Relaxed structures: Im-3m Na(100) on Fm-3m NbN(100)

5 cells of Na(100) on 9 of NbN(100), with [012] along [011]; the film is strained by −0.1% and −0.1% in the plane and +0.6% along its normal. The learned potential PET-MAD placed the film on the substrate, for up to three pairs of terminations. DFT then relaxed up to 6 Å on each side of the interface, with the rest of the substrate held and the rest of the film rigid, and the same atoms of each slab alone.

The interface (N54Na30Nb54), relaxed in r2SCAN+rVV10:
138
Lattice="9.3429 0 0 0 9.3429 0 0 0 38.4" pbc="T T F"
N 0.008 0.002 7.164
N 3.122 0.002 7.164
N 6.237 0.002 7.164
N 0.008 3.116 7.164
N 3.122 3.116 7.164
N 6.237 3.116 7.164
N 0.008 6.23 7.164
N 3.122 6.23 7.164
N 6.237 6.23 7.164
Nb 1.563 1.558 7.439
Nb 4.677 1.558 7.439
Nb 7.792 1.558 7.439
Nb 1.563 4.672 7.439
Nb 4.677 4.672 7.439
Nb 7.792 4.672 7.439
Nb 1.563 7.786 7.439
Nb 4.677 7.786 7.439
Nb 7.792 7.786 7.439
Nb 0.001 0.001 9.361
Nb 3.115 0.001 9.361
Nb 6.229 0.001 9.361
Nb 0.001 3.116 9.361
Nb 3.115 3.116 9.361
Nb 6.229 3.116 9.361
Nb 0.001 6.23 9.361
Nb 3.115 6.23 9.361
Nb 6.229 6.23 9.361
N 1.558 1.559 9.549
N 4.673 1.559 9.549
N 7.787 1.559 9.549
N 1.558 4.673 9.549
N 4.673 4.673 9.549
N 7.787 4.673 9.549
N 1.558 7.788 9.549
N 4.673 7.788 9.549
N 7.787 7.788 9.549
N 0 0 11.715
N 3.114 0 11.715
N 6.229 0 11.715
Nb 1.557 1.557 11.715
Nb 4.671 1.557 11.715
Nb 7.786 1.557 11.715
N 0 3.114 11.715
N 3.114 3.114 11.715
N 6.229 3.114 11.715
Nb 1.557 4.671 11.715
Nb 4.671 4.671 11.715
Nb 7.786 4.671 11.715
N 0 6.229 11.715
N 3.114 6.229 11.715
N 6.229 6.229 11.715
Nb 1.557 7.786 11.715
Nb 4.671 7.786 11.715
Nb 7.786 7.786 11.715
Nb 0.314 2.823 13.777
Nb 3.421 2.815 13.775
Nb 6.529 2.805 13.775
Nb 0.312 5.925 13.771
Nb 3.42 5.931 13.777
Nb 6.546 5.938 13.775
Nb 3.428 9.049 13.775
Nb 6.536 9.043 13.773
Nb 0.318 9.058 13.778
N 1.851 1.278 14.027
N 4.96 1.274 14.028
N 8.077 1.277 14.012
N 1.851 4.39 14.026
N 4.962 4.39 14.005
N 8.074 4.387 14.008
N 1.85 7.508 14.011
N 4.961 7.505 14.018
N 8.084 7.509 14.004
N 0.218 2.904 16.102
N 3.35 2.905 16.107
N 6.461 2.921 16.078
N 0.211 6.013 16.078
N 3.337 6.018 16.081
N 6.443 6.035 16.066
N 0.206 9.119 16.089
N 3.34 9.126 16.107
N 6.452 9.126 16.089
Nb 8.007 1.345 16.25
Nb 4.913 4.472 16.241
Nb 1.767 7.551 16.248
Nb 1.794 1.328 16.268
Nb 4.917 1.343 16.277
Nb 1.782 4.451 16.273
Nb 8.014 4.473 16.255
Nb 4.895 7.582 16.264
Nb 7.991 7.556 16.255
Nb 0.285 2.79 18.235
Nb 6.484 2.774 18.208
Nb 3.379 2.865 18.23
Nb 6.505 5.883 18.211
Nb 0.345 5.974 18.218
Nb 3.439 5.962 18.214
Nb 3.366 9.048 18.241
Nb 0.355 9.141 18.211
Nb 6.527 9.067 18.232
N 8.075 1.263 18.548
N 4.959 4.363 18.536
N 8.078 4.37 18.512
N 8.097 7.519 18.489
N 1.88 1.303 18.601
N 4.926 1.266 18.585
N 1.845 4.404 18.577
N 1.855 7.514 18.552
N 4.976 7.507 18.558
Na 7.781 4.051 20.94
Na 8.509 7.748 20.875
Na 4.49 1.382 20.991
Na 1.96 4.701 21.018
Na 5.118 7.166 21.008
Na 0.896 1.725 22.436
Na 2.384 7.809 22.905
Na 4.877 4.178 23.12
Na 6.815 0.429 23.192
Na 8.363 6.007 23.645
Na 3.7 1.278 25.063
Na 1.93 4.846 25.128
Na 5.417 7.037 25.199
Na 7.571 3.09 25.304
Na 0.062 8.845 25.404
Na 6.542 0.355 27.305
Na 0.936 2.224 27.305
Na 4.673 4.092 27.305
Na 8.41 5.961 27.305
Na 2.805 7.829 27.305
Na 3.73 1.279 29.395
Na 7.467 3.147 29.395
Na 1.862 5.016 29.395
Na 5.599 6.885 29.395
Na 9.336 8.753 29.395
Na 6.534 0.347 31.513
Na 0.928 2.216 31.513
Na 4.665 4.084 31.513
Na 8.402 5.953 31.513
Na 2.797 7.822 31.513

The strained slab of Im-3m Na(100) alone (Na30), relaxed in r2SCAN+rVV10:
30
Lattice="9.3429 0 0 0 9.3429 0 0 0 24" pbc="T T F"
Na 3.656 1.453 6.742
Na 7.387 3.321 6.742
Na 1.786 5.181 6.734
Na 5.524 7.066 6.735
Na 9.257 8.925 6.739
Na 6.462 0.52 8.902
Na 0.852 2.385 8.895
Na 4.588 4.263 8.898
Na 8.315 6.122 8.894
Na 2.723 7.986 8.895
Na 3.651 1.455 10.964
Na 7.39 3.325 10.967
Na 1.778 5.189 10.965
Na 5.52 7.062 10.974
Na 9.261 8.925 10.961
Na 6.456 0.523 13.059
Na 0.85 2.392 13.059
Na 4.587 4.26 13.059
Na 8.324 6.129 13.059
Na 2.718 7.997 13.059
Na 3.644 1.447 15.148
Na 7.381 3.315 15.148
Na 1.775 5.184 15.148
Na 5.513 7.053 15.148
Na 9.25 8.921 15.148
Na 6.448 0.515 17.266
Na 0.842 2.384 17.266
Na 4.579 4.252 17.266
Na 8.316 6.121 17.266
Na 2.711 7.989 17.266
